Relaxed surfaces of Ag18N6RhSe5O18 (P1)

Miller indices refer to the conventional cell with roughly a = 11.6 Å, b = 8.5 Å, c = 8.5 Å, alpha = 60.0°, beta = 90.0°, gamma = 90.0°. A slab's termination, or an adsorbate's site, needn't be the most stable one. Unless it was free, the lattice is the bulk crystal's, which may come from another functional.

A (100) slab (36 Ag, 12 N, 36 O, 2 Rh and 10 Se atoms), relaxed in r2SCAN with the first 36 atoms held:
96
Lattice="8.4427 0 0 -0.0789 14.6512 0 0 0 26.1029" pbc="T T F"
N 8.365 4.892 11.002
N 4.104 12.217 11.002
Rh 4.179 2.629 11.314
Rh 8.361 9.955 11.314
Ag 0.585 2.952 11.724
Ag 6.342 5.281 11.718
Ag 1.151 6.556 11.677
Ag 4.767 10.278 11.724
Ag 2.081 12.607 11.718
Ag 5.333 13.881 11.677
O 4.328 5.799 12.511
O 0.067 13.125 12.511
O 6.917 0.599 12.558
O 1.137 0.98 12.569
O 2.657 7.925 12.558
O 5.319 8.305 12.569
N 4.081 2.401 13.078
N 8.263 9.727 13.078
Se 8.357 0.001 13.175
Se 4.096 7.327 13.175
Ag 3.458 0.501 13.745
Ag 7.64 7.827 13.745
Ag 6.041 2.803 13.777
Ag 2.826 3.947 13.778
Ag 1.78 10.129 13.777
Ag 7.008 11.272 13.778
O 8.106 3.313 14.342
O 1.315 5.431 14.328
O 3.845 10.639 14.342
O 5.497 12.757 14.328
O 7.1 5.794 14.352
O 2.839 13.119 14.352
N 4.093 7.288 14.902
N 8.275 14.614 14.902
Se 8.332 4.845 14.987
Se 4.071 12.17 14.987
N 4.177 2.513 7.828
N 8.358 9.839 7.827
Ag 4.829 0.655 8.281
Ag 2.232 2.872 8.25
Ag 5.427 4.039 8.252
Ag 0.568 7.981 8.281
Ag 6.414 10.197 8.25
Ag 1.166 11.365 8.252
O 0.165 3.421 8.579
O 6.934 5.526 8.621
O 1.136 5.928 8.649
O 4.346 10.747 8.579
O 2.673 12.852 8.621
O 5.318 13.253 8.649
Se 8.368 4.935 9.254
Se 4.107 12.26 9.254
N 8.438 0.06 9.487
N 4.177 7.385 9.487
Ag 1.915 0.525 9.895
Ag 7.082 1.504 9.878
Ag 3.528 5.518 9.881
Ag 6.097 7.851 9.895
Ag 2.821 8.83 9.878
Ag 7.71 12.843 9.881
O 3.885 0.98 10.43
O 2.86 3.608 10.417
O 8.067 8.305 10.43
O 7.042 10.934 10.417
O 5.791 3.041 10.457
O 1.531 10.366 10.457
Ag 6.412 0.449 15.722
Ag 1.291 1.408 15.732
Ag 4.671 5.372 15.717
Ag 2.151 7.775 15.722
Ag 5.473 8.734 15.732
Ag 0.41 12.698 15.717
O 4.327 0.901 16.183
O 2.715 3.002 16.187
O 5.341 3.349 16.202
O 0.066 8.226 16.183
O 6.897 10.328 16.187
O 1.08 10.674 16.202
N 8.34 4.847 16.715
N 4.08 12.173 16.715
Se 4.125 2.412 16.962
Se 8.306 9.737 16.962
Ag 7.795 2.884 17.386
Ag 1.873 5.349 17.38
Ag 6.923 6.315 17.384
Ag 3.534 10.209 17.386
Ag 6.055 12.674 17.38
Ag 2.662 13.641 17.384
O 1.401 0.433 18.164
O 7.237 0.999 18.17
O 3.791 5.788 18.16
O 5.583 7.759 18.164
O 2.976 8.324 18.17
O 7.973 13.114 18.16
Se 4.118 7.289 18.906
Se 8.3 14.615 18.906

A (100) slab (36 Ag, 12 N, 36 O, 2 Rh and 10 Se atoms), relaxed in r2SCAN with the first 36 atoms held:
96
Lattice="8.4427 0 0 -0.0789 14.6512 0 0 0 25.9456" pbc="T T F"
N 4.224 2.446 10.959
N -0.036 9.772 10.959
Se 4.224 7.309 11.2
Se -0.036 14.635 11.2
Ag 2.291 2.878 11.815
Ag 5.558 3.905 11.795
Ag 6.472 10.204 11.815
Ag 1.298 11.231 11.795
Ag 4.801 0.586 11.879
Ag 0.54 7.911 11.879
O 0.208 3.366 12.381
O 6.975 5.455 12.382
O 1.175 5.867 12.387
O 4.39 10.692 12.381
O 2.714 12.781 12.382
O 5.356 13.193 12.387
N 4.249 7.301 12.931
N -0.012 14.627 12.931
Se 8.413 4.889 13.033
Se 4.152 12.215 13.033
Ag 2.035 0.479 13.682
Ag 7.119 1.453 13.655
Ag 3.498 5.411 13.658
Ag 6.217 7.805 13.682
Ag 2.858 8.778 13.655
Ag 7.68 12.737 13.658
O 4.039 0.948 14.223
O 5.841 3.02 14.234
O 2.837 3.455 14.161
O 8.221 8.274 14.223
O 1.58 10.346 14.234
O 7.019 10.781 14.161
N -0.025 4.899 14.76
N 4.157 12.224 14.76
Rh 4.232 2.636 15.072
Rh -0.028 9.962 15.072
N 4.17 7.307 7.681
N 8.352 14.633 7.681
Ag 6.493 0.364 8.098
Ag 1.291 1.472 8.089
Ag 4.848 5.441 8.088
Ag 2.232 7.69 8.099
Ag 5.473 8.797 8.089
Ag 0.587 12.767 8.088
O 4.465 0.883 8.613
O 2.765 2.969 8.588
O 5.419 3.409 8.58
O 0.205 8.209 8.613
O 6.947 10.294 8.588
O 1.158 10.734 8.58
Se 4.22 2.428 9.222
Se -0.041 9.753 9.222
N 0.004 4.847 9.283
N 4.186 12.174 9.283
Ag 7.877 2.952 9.733
Ag 3.617 10.278 9.733
Ag 1.926 5.302 9.758
Ag 7.089 6.292 9.75
Ag 6.109 12.628 9.757
Ag 2.828 13.619 9.75
O 1.522 0.455 10.574
O 7.318 1.032 10.61
O 3.885 5.783 10.59
O 5.704 7.78 10.574
O 3.057 8.358 10.61
O 8.067 13.109 10.59
Ag 0.575 2.935 15.521
Ag 6.413 5.372 15.511
Ag 1.277 6.494 15.485
Ag 4.757 10.261 15.521
Ag 2.152 12.697 15.511
Ag 5.459 13.82 15.485
O 7.005 0.63 16.225
O 4.36 5.829 16.203
O 2.744 7.955 16.225
O 0.099 13.155 16.203
O 1.194 0.971 16.297
O 5.376 8.296 16.297
N 4.128 2.453 16.847
N 8.31 9.779 16.847
Se 8.403 0.01 17.001
Se 4.142 7.336 17.001
Ag 3.511 0.491 17.272
Ag 6.155 2.886 17.268
Ag 2.792 4.024 17.275
Ag 7.693 7.816 17.272
Ag 1.894 10.211 17.268
Ag 6.974 11.35 17.275
O 8.093 3.382 17.986
O 1.359 5.429 17.964
O 7.178 5.879 17.997
O 3.832 10.708 17.986
O 5.541 12.754 17.964
O 2.917 13.204 17.996
Se 8.368 4.896 18.726
Se 4.107 12.222 18.726
